Relaxed structures from a DFT study of Mn on B's site at the coherent twin boundary on (111) in BP (F-43m)

They can include metastable forms and reference structures, such as a clean host or a free molecule. Learned potentials proposed many of the starting structures, and made any amorphous part.

A guest at one site (B167MnP168, charge -1, net moment 1 μB), relaxed in r2SCAN:
336
Lattice="9.6231 -5.5559 0 0 11.1118 0 0 0 36.7155" pbc="T T T"
P 4.817 -2.773 1.933
P 8.018 -2.767 1.911
P 0.008 0.005 1.936
P 3.216 0.005 1.928
P 6.421 0.005 1.932
P 1.612 2.783 1.928
P 4.847 2.799 1.88
P 8.031 2.784 1.932
P 0.006 5.559 1.933
P 3.215 5.559 1.932
P 6.426 5.564 1.932
P 1.612 8.328 1.911
B 3.262 1.884 2.505
B 6.422 -3.697 2.585
B 9.61 -3.687 2.562
B 4.817 -0.921 2.586
B 8.023 -0.921 2.585
B 6.428 1.859 2.579
B 1.61 4.633 2.586
B 4.824 4.637 2.579
B 8.027 4.635 2.589
B 0.009 7.411 2.585
B 3.213 7.41 2.585
B 1.611 10.167 2.562
P 3.36 1.94 4.425
P 9.552 -3.665 4.517
P 1.602 10.106 4.517
P 6.404 -3.698 4.557
P 4.811 -0.923 4.553
P 8.013 -0.912 4.556
P 6.443 1.857 4.553
P 1.606 4.628 4.553
P 8.027 4.635 4.558
P 4.829 4.652 4.553
P -0.001 7.396 4.557
P 3.216 7.396 4.556
B 6.413 -1.848 5.206
B 9.607 -1.831 5.208
B 4.853 0.931 5.196
B 8.027 0.927 5.204
B 3.232 3.737 5.196
B 6.422 3.708 5.206
B 9.616 3.68 5.21
B 1.606 6.479 5.206
B 4.816 6.488 5.204
B 7.994 6.488 5.21
B 3.218 9.236 5.208
Mn 1.682 0.972 5.257
P 6.405 -1.854 7.175
P 9.616 -1.859 7.179
P 4.791 0.925 7.17
P 8.011 0.922 7.173
P 3.196 3.688 7.17
P 6.411 3.702 7.175
P 9.617 3.701 7.183
P 1.596 6.475 7.175
P 4.803 6.477 7.173
P 8.013 6.478 7.183
P 3.197 9.258 7.179
P 1.55 0.896 7.362
B 8.009 -2.781 7.836
B 6.401 0 7.829
B 9.612 -0.007 7.833
B 4.803 2.774 7.831
B 8.014 2.771 7.834
B 3.2 5.544 7.829
B 6.406 5.556 7.834
B 1.596 8.327 7.836
B 4.8 8.329 7.833
B 3.207 -0.016 7.878
B 1.589 2.786 7.878
B 9.575 5.528 7.912
P 8.012 -2.784 9.828
P 6.407 -0.005 9.823
P 9.613 -0.003 9.825
P 4.801 2.772 9.824
P 8.009 2.77 9.827
P 3.199 5.551 9.823
P 6.403 5.551 9.827
P 1.595 8.331 9.828
P 4.804 8.327 9.825
P 3.211 -0.013 9.855
P 1.594 2.788 9.854
P 9.589 5.537 9.874
B 6.408 -1.857 10.486
B 9.61 -1.851 10.5
B 1.592 0.919 10.5
B 4.809 0.922 10.498
B 8.009 0.92 10.487
B 3.203 3.704 10.498
B 6.405 3.698 10.486
B 9.61 3.688 10.508
B 1.595 6.478 10.486
B 4.801 6.477 10.487
B 7.998 6.479 10.508
B 3.202 9.249 10.5
P 6.407 -1.856 12.449
P 8.011 0.921 12.45
P 6.407 3.7 12.449
P 1.596 6.477 12.449
P 4.803 6.478 12.45
P 9.611 -1.854 12.455
P 1.595 0.921 12.455
P 4.808 0.924 12.455
P 3.204 3.702 12.455
P 9.615 3.692 12.46
P 8.004 6.481 12.46
P 3.2 9.251 12.455
B 9.613 -3.707 13.109
B 4.804 -0.93 13.106
B 8.009 -0.929 13.109
B 3.201 1.849 13.108
B 6.41 1.849 13.109
B 9.615 1.843 13.112
B 1.596 4.626 13.106
B 4.806 4.627 13.109
B 8.01 4.625 13.108
B 3.2 7.401 13.109
B 6.403 7.406 13.112
B 1.596 10.179 13.109
P 9.616 -3.707 15.07
P 4.805 -0.929 15.069
P 8.011 -0.929 15.07
P 3.202 1.849 15.069
P 6.41 1.849 15.07
P 9.617 1.845 15.071
P 1.598 4.627 15.069
P 4.807 4.627 15.07
P 8.012 4.626 15.069
P 3.201 7.403 15.07
P 6.406 7.406 15.071
P 1.598 10.182 15.07
B 8.012 -2.781 15.725
B 3.202 -0.003 15.724
B 6.409 -0.003 15.725
B 9.617 -0.005 15.726
B 1.598 2.775 15.724
B 4.806 2.775 15.724
B 8.014 2.774 15.725
B 3.202 5.552 15.725
B 6.409 5.553 15.725
B 9.617 5.552 15.724
B 1.597 8.329 15.725
B 4.804 8.331 15.726
P 8.014 -2.78 17.686
P 3.203 -0.002 17.686
P 6.41 -0.002 17.686
P 9.618 -0.003 17.687
P 1.599 2.776 17.686
P 4.807 2.776 17.686
P 8.015 2.776 17.686
P 3.203 5.553 17.686
P 6.411 5.554 17.686
P 9.618 5.553 17.686
P 1.599 8.331 17.686
P 4.806 8.332 17.687
B 6.411 -1.854 18.341
B 9.619 -1.855 18.341
B 1.599 0.924 18.34
B 4.807 0.924 18.341
B 8.015 0.924 18.341
B 3.203 3.701 18.341
B 6.411 3.702 18.341
B 9.619 3.702 18.341
B 1.599 6.479 18.341
B 4.807 6.48 18.341
B 8.015 6.48 18.341
B 3.203 9.258 18.341
P 6.413 -1.853 20.302
P 9.62 -1.854 20.303
P 1.601 0.925 20.302
P 4.809 0.925 20.302
P 8.016 0.925 20.302
P 3.205 3.703 20.302
P 6.413 3.703 20.302
P 9.62 3.703 20.302
P 1.601 6.481 20.302
P 4.809 6.481 20.302
P 8.017 6.481 20.302
P 3.205 9.259 20.303
B 9.621 -3.705 20.957
B 4.809 -0.927 20.957
B 8.017 -0.927 20.957
B 3.205 1.851 20.957
B 6.413 1.851 20.957
B 9.621 1.851 20.957
B 1.601 4.629 20.957
B 4.809 4.629 20.957
B 8.017 4.629 20.957
B 3.205 7.407 20.957
B 6.413 7.407 20.957
B 1.601 10.185 20.957
P 6.415 -3.704 22.918
P 1.603 -0.926 22.919
P 4.811 -0.926 22.918
P 8.018 -0.926 22.919
P -0.001 1.852 22.919
P 3.207 1.852 22.918
P 6.415 1.852 22.919
P 1.603 4.63 22.918
P 4.811 4.63 22.919
P 8.018 4.63 22.918
P -0.001 7.408 22.918
P 3.207 7.408 22.919
B 4.811 -2.778 23.572
B 8.019 -2.778 23.572
B -0.001 0 23.572
B 3.207 0 23.572
B 6.415 0 23.572
B 1.603 2.778 23.572
B 4.811 2.778 23.572
B 8.019 2.778 23.572
B -0.001 5.556 23.572
B 3.207 5.556 23.572
B 6.415 5.556 23.572
B 1.603 8.334 23.572
P 4.813 -2.777 25.533
P 8.02 -2.777 25.533
P 0.001 0.001 25.533
P 3.209 0.001 25.533
P 6.416 0.001 25.533
P 1.605 2.779 25.533
P 4.813 2.779 25.533
P 8.02 2.779 25.533
P 0.001 5.557 25.533
P 3.209 5.557 25.533
P 6.417 5.557 25.533
P 1.605 8.335 25.533
B 8.021 -4.629 26.188
B 3.209 -1.851 26.188
B 6.417 -1.851 26.188
B 1.605 0.927 26.188
B 4.813 0.927 26.188
B 8.021 0.927 26.188
B 0.001 3.705 26.188
B 3.209 3.705 26.188
B 6.417 3.705 26.188
B 1.605 6.483 26.188
B 4.813 6.483 26.188
B 0.001 9.261 26.188
P 8.023 -4.628 28.174
P 3.211 -1.85 28.174
P 6.419 -1.85 28.174
P 1.607 0.928 28.173
P 4.815 0.928 28.174
P 8.022 0.928 28.174
P 0.003 3.706 28.174
P 3.211 3.706 28.174
P 6.419 3.706 28.174
P 1.607 6.484 28.174
P 4.815 6.484 28.174
P 0.003 9.262 28.174
B 4.815 -2.776 28.832
B 8.023 -2.776 28.833
B 0.005 0.003 28.831
B 3.211 0.003 28.832
B 6.419 0.002 28.832
B 1.607 2.78 28.832
B 4.815 2.78 28.833
B 8.023 2.78 28.832
B 0.003 5.558 28.832
B 3.211 5.558 28.832
B 6.419 5.559 28.832
B 1.607 8.336 28.833
P 4.816 -2.775 30.792
P 8.024 -2.775 30.793
P 0.006 0.004 30.791
P 3.212 0.004 30.792
P 6.42 0.003 30.792
P 1.609 2.781 30.792
P 4.817 2.781 30.793
P 8.025 2.782 30.792
P 0.005 5.559 30.792
P 3.213 5.559 30.792
P 6.421 5.56 30.792
P 1.609 8.337 30.793
B 6.42 -3.7 31.446
B 1.609 -0.922 31.446
B 4.816 -0.922 31.443
B 8.024 -0.922 31.445
B 0.006 1.855 31.446
B 3.213 1.855 31.446
B 6.422 1.855 31.445
B 1.609 4.632 31.443
B 4.817 4.634 31.445
B 8.027 4.635 31.441
B 0.005 7.411 31.446
B 3.213 7.411 31.445
P 6.421 -3.699 33.409
P 1.611 -0.922 33.41
P 4.816 -0.921 33.405
P 8.024 -0.921 33.408
P 0.007 1.856 33.41
P 3.214 1.856 33.41
P 6.424 1.857 33.407
P 1.61 4.632 33.405
P 4.82 4.635 33.407
P 8.03 4.637 33.402
P 0.007 7.411 33.409
P 3.214 7.411 33.408
B 8.026 -4.625 34.061
B 3.215 -1.849 34.061
B 6.418 -1.846 34.058
B 1.611 0.93 34.065
B 4.82 0.93 34.059
B 8.026 0.93 34.063
B 0.006 3.709 34.061
B 3.215 3.709 34.059
B 6.431 3.713 34.051
B 1.61 6.482 34.058
B 4.818 6.486 34.063
B 0.007 9.264 34.061
P 8.027 -4.623 36.026
P 3.215 -1.849 36.024
P 6.418 -1.844 36.02
P 1.612 0.931 36.031
P 4.822 0.933 36.022
P 8.027 0.931 36.028
P 0.005 3.709 36.024
P 3.219 3.71 36.022
P 6.436 3.716 36.009
P 1.611 6.481 36.02
P 4.819 6.487 36.028
P 0.01 9.264 36.026
B 4.842 2.796 36.647
B 4.818 -2.773 36.68
B 8.017 -2.766 36.668
B 0.006 0.004 36.685
B 3.218 0.003 36.68
B 6.422 0.006 36.68
B 1.611 2.786 36.68
B 8.03 2.784 36.679
B 0.007 5.559 36.68
B 3.216 5.559 36.68
B 6.426 5.563 36.679
B 1.612 8.327 36.668

A guest at one site (B167MnP168, charge -1, net moment 1 μB), relaxed in r2SCAN:
336
Lattice="9.6231 -5.5559 0 0 11.1118 0 0 0 36.7155" pbc="T T T"
P 4.812 -2.778 1.932
P 8.02 -2.778 1.932
P 0.001 0 1.934
P 3.208 0 1.934
P 6.416 0 1.934
P 1.604 2.778 1.934
P 4.812 2.778 1.934
P 8.02 2.778 1.932
P 0.001 5.555 1.932
P 3.208 5.556 1.934
P 6.416 5.555 1.932
P 1.605 8.334 1.932
B 6.416 -3.704 2.582
B 1.605 -0.926 2.587
B 4.812 -0.926 2.587
B 8.02 -0.926 2.586
B 0.001 1.852 2.587
B 3.208 1.852 2.587
B 6.416 1.852 2.587
B 1.604 4.63 2.587
B 4.812 4.63 2.587
B 8.02 4.63 2.586
B 0.001 7.408 2.582
B 3.208 7.408 2.586
P 6.416 -3.704 4.543
P 8.02 -0.926 4.548
P 8.019 4.629 4.548
P 0.001 7.408 4.543
P 3.208 7.408 4.548
P 1.604 -0.927 4.55
P 4.812 -0.927 4.55
P 0 1.852 4.55
P 3.208 1.852 4.551
P 6.416 1.852 4.55
P 1.604 4.63 4.55
P 4.812 4.63 4.55
B 8.017 -4.629 5.199
B 3.208 -1.853 5.203
B 6.417 -1.855 5.199
B 1.604 0.926 5.204
B 4.813 0.926 5.204
B 8.023 0.927 5.199
B 0 3.704 5.203
B 3.208 3.704 5.204
B 6.417 3.704 5.203
B 1.602 6.484 5.199
B 4.814 6.484 5.199
B 0 9.257 5.199
P 3.208 -1.852 7.166
P 6.419 -1.856 7.16
P 1.602 0.924 7.166
P 4.815 0.924 7.166
P 8.025 0.925 7.16
P 0.001 3.704 7.166
P 3.208 3.707 7.166
P 6.416 3.704 7.166
P 9.621 3.7 7.16
P 1.603 6.486 7.16
P 4.814 6.486 7.16
P 8.015 6.481 7.16
B 4.814 -2.776 7.82
B 8.021 -2.781 7.82
B 3.208 -0.003 7.82
B 6.429 -0.008 7.805
B 1.602 2.779 7.82
B 4.815 2.779 7.82
B 8.019 2.775 7.82
B 9.611 5.548 7.805
B 0.003 5.556 7.82
B 3.208 5.571 7.805
B 6.413 5.556 7.82
B 1.603 8.336 7.82
P 4.814 -2.776 9.81
P 8.021 -2.781 9.811
P 3.208 -0.001 9.807
P 6.431 -0.009 9.783
P 1.604 2.778 9.807
P 4.813 2.778 9.807
P 8.019 2.775 9.811
P 9.609 5.547 9.783
P 0.003 5.556 9.811
P 3.208 5.573 9.783
P 6.413 5.556 9.811
P 1.603 8.336 9.811
B 1.577 0.91 10.429
B 4.839 0.91 10.429
B 3.208 3.735 10.429
B 3.208 -1.851 10.468
B 6.419 -1.853 10.468
B 8.022 0.923 10.468
B 0.001 3.703 10.468
B 6.415 3.703 10.468
B 9.62 3.703 10.468
B 1.605 6.485 10.468
B 4.811 6.485 10.468
B 8.017 6.479 10.468
P 6.425 -1.864 12.437
P 3.208 -1.849 12.433
P 1.531 0.883 12.37
P 4.886 0.883 12.369
P 8.034 0.923 12.437
P 0.003 3.702 12.433
P 6.413 3.702 12.433
P 9.614 3.692 12.437
P 3.208 3.789 12.369
P 1.599 6.496 12.437
P 4.817 6.496 12.437
P 8.005 6.479 12.437
B 6.416 -3.704 13.087
B 9.6 -3.708 13.083
B 4.828 -0.945 13.083
B 8.024 -0.928 13.087
B 6.44 1.848 13.083
B 8.016 4.628 13.087
B 1.596 4.653 13.083
B 4.821 4.653 13.083
B 0 7.408 13.087
B 3.208 7.412 13.087
B 1.589 10.167 13.083
Mn 3.209 1.852 13.209
P 6.416 -3.704 15.059
P 1.607 -0.922 15.058
P 4.81 -0.922 15.057
P 8.022 -0.927 15.056
P 0.005 1.852 15.058
P 6.411 1.852 15.057
P 1.607 4.626 15.058
P 4.81 4.626 15.057
P 8.018 4.629 15.056
P 0 7.408 15.059
P 3.208 7.41 15.056
P 3.208 1.851 15.334
B 4.813 -2.775 15.714
B 8.022 -2.781 15.714
B 0.001 0 15.712
B 6.416 0 15.712
B 8.017 2.775 15.714
B 0.004 5.555 15.714
B 3.208 5.555 15.712
B 6.413 5.555 15.714
B 1.603 8.337 15.714
B 3.208 -0.04 15.779
B 1.57 2.798 15.78
B 4.846 2.797 15.779
P 8.019 -2.776 17.685
P 0 0 17.681
P 3.208 -0.03 17.722
P 6.416 0 17.681
P 9.622 -0.001 17.685
P 1.578 2.793 17.722
P 4.838 2.793 17.722
P 8.02 2.78 17.685
P 3.208 5.556 17.681
P 6.418 5.555 17.685
P 1.606 8.332 17.685
P 4.811 8.332 17.685
B 8.02 -4.629 18.339
B 6.415 -1.852 18.339
B 1.601 0.924 18.347
B 4.815 0.924 18.347
B 8.019 0.927 18.339
B 3.208 3.707 18.347
B 1.603 6.481 18.339
B 4.813 6.481 18.339
B 0.002 9.259 18.339
B 9.608 -1.843 18.37
B 6.432 3.713 18.37
B 3.208 9.241 18.37
P 8.021 -4.63 20.305
P 6.415 -1.852 20.305
P 9.613 -1.846 20.321
P 1.602 0.924 20.308
P 4.814 0.924 20.308
P 8.019 0.926 20.305
P 3.208 3.706 20.308
P 6.426 3.71 20.321
P 1.604 6.481 20.305
P 4.812 6.481 20.305
P 3.208 9.248 20.321
P 0.001 9.26 20.305
B 6.416 -3.704 20.96
B 9.622 -3.703 20.965
B 4.812 -0.929 20.965
B 8.014 -0.923 20.971
B 3.208 1.852 20.96
B 6.418 1.853 20.965
B 1.602 4.631 20.965
B 4.814 4.631 20.965
B 8.026 4.633 20.971
B 0 7.408 20.96
B 3.208 7.401 20.971
B 1.604 10.183 20.965
P 6.416 -3.704 22.923
P 1.604 -0.927 22.926
P 4.812 -0.927 22.926
P 8.016 -0.924 22.929
P 0 1.852 22.926
P 3.208 1.852 22.923
P 6.417 1.852 22.926
P 1.604 4.63 22.926
P 4.812 4.63 22.926
P 8.024 4.632 22.929
P 0 7.408 22.923
P 3.208 7.403 22.929
B 8.019 -2.778 23.58
B 0.002 0.001 23.584
B 3.208 -0.001 23.579
B 6.414 0.001 23.584
B 1.604 2.778 23.579
B 4.812 2.778 23.579
B 8.021 2.778 23.58
B -0.001 5.556 23.58
B 3.208 5.554 23.584
B 6.417 5.556 23.58
B 1.604 8.332 23.58
B 4.812 8.332 23.58
P 4.812 -2.779 25.541
P 8.019 -2.778 25.541
P 0.002 0 25.543
P 3.208 0 25.541
P 6.415 0 25.543
P 1.605 2.778 25.541
P 4.812 2.778 25.541
P 8.02 2.778 25.541
P 0 5.556 25.541
P 3.208 5.555 25.543
P 6.416 5.556 25.541
P 1.604 8.333 25.541
B 8.02 -4.63 26.198
B 3.208 -1.852 26.197
B 6.416 -1.852 26.198
B 1.605 0.926 26.198
B 4.811 0.926 26.198
B 8.02 0.926 26.198
B 0 3.704 26.197
B 3.208 3.703 26.198
B 6.416 3.704 26.197
B 1.604 6.481 26.198
B 4.812 6.481 26.198
B 0.001 9.26 26.198
P 8.02 -4.63 28.183
P 3.208 -1.852 28.182
P 6.416 -1.852 28.183
P 1.605 0.926 28.183
P 4.812 0.926 28.183
P 8.02 0.926 28.183
P 0 3.704 28.182
P 3.208 3.703 28.183
P 6.416 3.704 28.182
P 1.604 6.482 28.183
P 4.812 6.482 28.183
P 0 9.259 28.183
B 4.812 -2.778 28.842
B 8.02 -2.778 28.842
B 0.001 0 28.842
B 3.208 0 28.842
B 6.416 0 28.842
B 1.604 2.778 28.842
B 4.812 2.778 28.842
B 8.02 2.778 28.842
B 0 5.556 28.842
B 3.208 5.556 28.842
B 6.416 5.556 28.842
B 1.604 8.334 28.842
P 4.812 -2.778 30.801
P 8.02 -2.778 30.801
P 0 0 30.801
P 3.208 0 30.801
P 6.416 0 30.801
P 1.604 2.778 30.801
P 4.812 2.778 30.801
P 8.02 2.778 30.801
P 0 5.556 30.801
P 3.208 5.556 30.801
P 6.416 5.556 30.801
P 1.604 8.334 30.801
B 6.416 -3.704 31.455
B 1.604 -0.926 31.455
B 4.812 -0.926 31.455
B 8.02 -0.926 31.455
B 0.001 1.852 31.455
B 3.208 1.852 31.455
B 6.416 1.852 31.455
B 1.604 4.63 31.455
B 4.812 4.63 31.455
B 8.02 4.63 31.455
B 0.001 7.408 31.455
B 3.208 7.408 31.455
P 6.416 -3.704 33.417
P 1.604 -0.926 33.417
P 4.812 -0.926 33.417
P 8.02 -0.926 33.417
P 0.001 1.852 33.417
P 3.208 1.852 33.417
P 6.416 1.852 33.417
P 1.604 4.63 33.417
P 4.812 4.63 33.417
P 8.02 4.63 33.417
P 0 7.408 33.417
P 3.208 7.408 33.417
B 8.02 -4.63 34.07
B 3.208 -1.852 34.07
B 6.416 -1.852 34.07
B 1.604 0.926 34.07
B 4.812 0.926 34.07
B 8.02 0.926 34.07
B 0.001 3.704 34.07
B 3.208 3.704 34.07
B 6.416 3.704 34.07
B 1.605 6.482 34.07
B 4.812 6.482 34.07
B 0.001 9.26 34.07
P 8.02 -4.63 36.033
P 3.208 -1.852 36.032
P 6.416 -1.852 36.033
P 1.604 0.926 36.033
P 4.812 0.926 36.033
P 8.02 0.926 36.033
P 0.001 3.704 36.032
P 3.208 3.704 36.033
P 6.416 3.704 36.032
P 1.605 6.482 36.033
P 4.812 6.482 36.033
P 0 9.26 36.033
B 4.812 -2.778 36.685
B 8.02 -2.778 36.685
B 0.001 0 36.686
B 3.208 0 36.686
B 6.416 0 36.686
B 1.605 2.778 36.686
B 4.812 2.778 36.686
B 8.02 2.778 36.685
B 0.001 5.555 36.685
B 3.208 5.556 36.686
B 6.416 5.555 36.685
B 1.605 8.334 36.685

A guest at one site (B167MnP168, charge -1, net moment 1 μB), relaxed in r2SCAN:
336
Lattice="9.6231 -5.5559 0 0 11.1118 0 0 0 36.7155" pbc="T T T"
Mn 0 0 0.077
P 4.81 -2.776 1.936
P 8.021 -2.782 1.938
P 3.202 0.001 1.938
P 6.415 0.001 1.939
P 1.601 2.774 1.938
P 4.813 2.779 1.936
P 8.022 2.783 1.938
P 0 5.554 1.936
P 3.208 5.556 1.939
P 6.421 5.557 1.938
P 1.601 8.339 1.938
P 0 0.001 2.204
B 6.415 -3.703 2.593
B 4.809 -0.923 2.594
B 8.018 -0.929 2.594
B 3.207 1.852 2.593
B 6.419 1.854 2.594
B 1.605 4.627 2.594
B 4.814 4.633 2.594
B 0 7.409 2.593
B 3.204 7.409 2.594
B 1.636 -0.944 2.659
B 0 1.89 2.659
B 7.987 4.612 2.659
P 6.415 -3.703 4.561
P 1.629 -0.94 4.601
P 4.812 -0.927 4.565
P 8.02 -0.924 4.565
P 0 1.882 4.601
P 3.208 1.853 4.561
P 6.413 1.853 4.565
P 1.602 4.632 4.565
P 4.811 4.629 4.565
P 7.994 4.616 4.601
P 0 7.408 4.561
P 3.209 7.409 4.565
B 8.016 -4.628 5.228
B 3.223 -1.86 5.248
B 6.417 -1.851 5.219
B 1.607 0.928 5.228
B 4.811 0.925 5.219
B 8.018 0.927 5.219
B 0 3.722 5.249
B 3.206 3.705 5.219
B 6.4 3.696 5.248
B 1.605 6.483 5.219
B 4.812 6.481 5.219
B 0 9.257 5.228
P 8.017 -4.628 7.187
P 3.218 -1.857 7.198
P 6.416 -1.852 7.184
P 1.606 0.928 7.187
P 4.81 0.926 7.184
P 8.019 0.928 7.184
P 0 3.716 7.198
P 3.207 3.704 7.184
P 6.405 3.699 7.198
P 1.604 6.483 7.184
P 4.812 6.482 7.184
P 0 9.258 7.187
B 8.02 -2.775 7.845
B 0 0.001 7.84
B 3.21 -0.001 7.845
B 6.415 0.001 7.84
B 1.603 2.781 7.845
B 8.017 2.778 7.845
B 3.208 5.556 7.84
B 6.413 5.555 7.845
B 1.606 8.333 7.845
B 4.817 -2.781 7.851
B 4.805 2.775 7.851
B 0 5.563 7.851
P 4.815 -2.779 9.832
P 8.019 -2.776 9.83
P 0 0.001 9.827
P 3.209 0 9.83
P 6.415 0.001 9.828
P 1.604 2.779 9.83
P 4.808 2.777 9.832
P 8.018 2.778 9.83
P 0 5.56 9.832
P 3.208 5.556 9.828
P 6.414 5.556 9.83
P 1.605 8.334 9.83
B 8.019 -4.629 10.489
B 3.209 -1.852 10.49
B 6.416 -1.851 10.491
B 1.604 0.926 10.489
B 4.811 0.925 10.491
B 8.018 0.927 10.491
B 0 3.706 10.49
B 3.207 3.705 10.491
B 6.414 3.704 10.49
B 1.605 6.483 10.491
B 4.811 6.481 10.491
B 0 9.26 10.489
P 8.019 -4.63 12.448
P 3.208 -1.852 12.448
P 6.416 -1.851 12.449
P 1.604 0.926 12.448
P 4.812 0.926 12.449
P 8.018 0.927 12.449
P 0 3.705 12.448
P 3.207 3.705 12.449
P 6.415 3.704 12.448
P 1.605 6.483 12.449
P 4.811 6.482 12.449
P 0 9.261 12.448
B 6.415 -3.704 13.103
B 1.604 -0.926 13.102
B 4.811 -0.926 13.104
B 8.019 -0.925 13.104
B 0 1.853 13.102
B 3.207 1.852 13.103
B 6.415 1.852 13.104
B 1.603 4.631 13.104
B 4.811 4.63 13.104
B 8.019 4.63 13.102
B 0 7.408 13.103
B 3.208 7.408 13.104
P 6.415 -3.704 15.064
P 1.604 -0.926 15.064
P 4.811 -0.926 15.065
P 8.019 -0.925 15.065
P 0 1.852 15.064
P 3.208 1.852 15.064
P 6.415 1.853 15.065
P 1.604 4.63 15.065
P 4.811 4.63 15.065
P 8.019 4.63 15.064
P 0 7.409 15.064
P 3.208 7.408 15.065
B 4.812 -2.778 15.719
B 8.019 -2.778 15.719
B 0 0 15.718
B 3.207 0 15.719
B 6.415 0 15.719
B 1.604 2.778 15.719
B 4.811 2.778 15.719
B 8.019 2.778 15.719
B 0 5.557 15.719
B 3.207 5.556 15.719
B 6.415 5.556 15.719
B 1.604 8.334 15.719
P 4.812 -2.778 17.68
P 8.019 -2.778 17.68
P 0 0 17.68
P 3.208 0 17.68
P 6.415 0 17.68
P 1.604 2.778 17.68
P 4.811 2.778 17.68
P 8.019 2.778 17.68
P 0 5.556 17.68
P 3.208 5.556 17.68
P 6.415 5.556 17.68
P 1.604 8.334 17.68
B 8.019 -4.63 18.334
B 3.207 -1.852 18.334
B 6.415 -1.852 18.334
B 1.604 0.926 18.334
B 4.811 0.926 18.334
B 8.019 0.926 18.334
B 0 3.704 18.334
B 3.207 3.704 18.334
B 6.415 3.704 18.334
B 1.604 6.482 18.334
B 4.811 6.482 18.334
B 0 9.26 18.334
P 8.019 -4.63 20.296
P 3.208 -1.852 20.296
P 6.415 -1.852 20.296
P 1.604 0.926 20.296
P 4.811 0.926 20.296
P 8.019 0.926 20.296
P 0 3.704 20.296
P 3.208 3.704 20.296
P 6.415 3.704 20.296
P 1.604 6.482 20.296
P 4.811 6.482 20.296
P 0 9.26 20.296
B 6.415 -3.704 20.95
B 4.811 -0.926 20.95
B 8.019 -0.926 20.95
B 3.207 1.852 20.95
B 6.415 1.852 20.95
B 1.604 4.63 20.95
B 4.811 4.63 20.95
B 0 7.408 20.95
B 3.207 7.408 20.95
B 1.604 -0.926 20.95
B 0 1.852 20.95
B 8.019 4.63 20.95
P 6.415 -3.704 22.912
P 1.604 -0.926 22.912
P 4.811 -0.926 22.912
P 8.019 -0.926 22.912
P 0 1.852 22.912
P 3.208 1.852 22.912
P 6.415 1.852 22.912
P 1.604 4.63 22.912
P 4.811 4.63 22.912
P 8.019 4.63 22.912
P 0 7.408 22.912
P 3.207 7.408 22.912
B 4.811 -2.778 23.565
B 8.019 -2.778 23.565
B 0 0 23.566
B 3.207 0.001 23.565
B 6.415 0 23.565
B 1.604 2.778 23.565
B 4.811 2.778 23.565
B 8.019 2.778 23.565
B 0 5.556 23.565
B 3.207 5.556 23.565
B 6.415 5.557 23.565
B 1.603 8.334 23.565
P 4.811 -2.777 25.526
P 8.019 -2.778 25.526
P 0 0 25.528
P 3.207 0.001 25.526
P 6.415 0 25.526
P 1.604 2.778 25.526
P 4.812 2.779 25.526
P 8.02 2.778 25.526
P 0 5.556 25.526
P 3.208 5.556 25.526
P 6.415 5.557 25.526
P 1.603 8.334 25.526
B 8.019 -4.63 26.182
B 3.206 -1.851 26.179
B 6.415 -1.851 26.181
B 1.604 0.926 26.182
B 4.812 0.926 26.181
B 8.019 0.926 26.181
B 0 3.703 26.179
B 3.208 3.705 26.181
B 6.416 3.705 26.179
B 1.604 6.482 26.181
B 4.811 6.482 26.181
B 0 9.26 26.182
P 8.019 -4.63 28.169
P 3.205 -1.85 28.163
P 6.414 -1.851 28.167
P 1.604 0.926 28.169
P 4.812 0.927 28.167
P 8.019 0.925 28.167
P 0 3.702 28.163
P 3.209 3.705 28.167
P 6.417 3.706 28.163
P 1.603 6.481 28.167
P 4.81 6.483 28.167
P 0 9.26 28.169
B 4.806 -2.775 28.82
B 8.018 -2.777 28.825
B 0 0 28.829
B 3.208 0.001 28.825
B 6.415 0 28.827
B 1.604 2.779 28.825
B 4.817 2.781 28.82
B 8.019 2.777 28.825
B 0 5.55 28.82
B 3.208 5.556 28.827
B 6.414 5.557 28.825
B 1.604 8.333 28.825
P 4.804 -2.774 30.778
P 8.016 -2.777 30.785
P 0 0 30.792
P 3.209 0.002 30.785
P 6.415 0 30.789
P 1.606 2.779 30.785
P 4.818 2.782 30.778
P 8.02 2.776 30.785
P 0 5.548 30.778
P 3.207 5.556 30.789
P 6.414 5.558 30.785
P 1.603 8.332 30.785
B 6.401 -3.696 31.423
B 1.606 -0.927 31.441
B 4.81 -0.924 31.441
B 8.019 -0.927 31.441
B 0 1.856 31.441
B 3.221 1.86 31.423
B 6.417 1.853 31.441
B 1.604 4.629 31.441
B 4.813 4.632 31.441
B 8.016 4.629 31.441
B 0 7.392 31.423
B 3.206 7.409 31.441
P 6.4 -3.695 33.379
P 1.604 -0.926 33.405
P 4.81 -0.924 33.408
P 8.018 -0.928 33.408
P 0 1.853 33.405
P 3.222 1.861 33.379
P 6.417 1.853 33.408
P 1.604 4.628 33.408
P 4.813 4.632 33.408
P 8.018 4.63 33.405
P 0 7.391 33.379
P 3.205 7.409 33.408
B 7.991 -4.613 34.019
B 1.632 0.943 34.019
B 0 9.227 34.019
B 3.207 -1.851 34.062
B 6.412 -1.851 34.06
B 4.814 0.929 34.06
B 8.02 0.923 34.06
B 0 3.703 34.062
B 3.211 3.705 34.06
B 6.416 3.705 34.062
B 1.603 6.479 34.06
B 4.809 6.485 34.06
P 7.943 -4.586 35.961
P 3.205 -1.85 36.029
P 6.406 -1.84 36.032
P 4.826 0.929 36.032
P 8.014 0.913 36.032
P 1.68 0.97 35.961
P 0 3.701 36.029
P 3.217 3.716 36.032
P 6.418 3.706 36.029
P 1.609 6.468 36.032
P 4.797 6.485 36.032
P 0 9.172 35.961
B 4.807 -2.775 36.682
B 8.004 -2.759 36.679
B 3.232 0.004 36.679
B 6.415 0 36.682
B 1.619 2.797 36.679
B 4.815 2.78 36.682
B 8.01 2.756 36.679
B 0 5.552 36.682
B 3.208 5.556 36.682
B 6.391 5.56 36.679
B 1.612 8.312 36.679
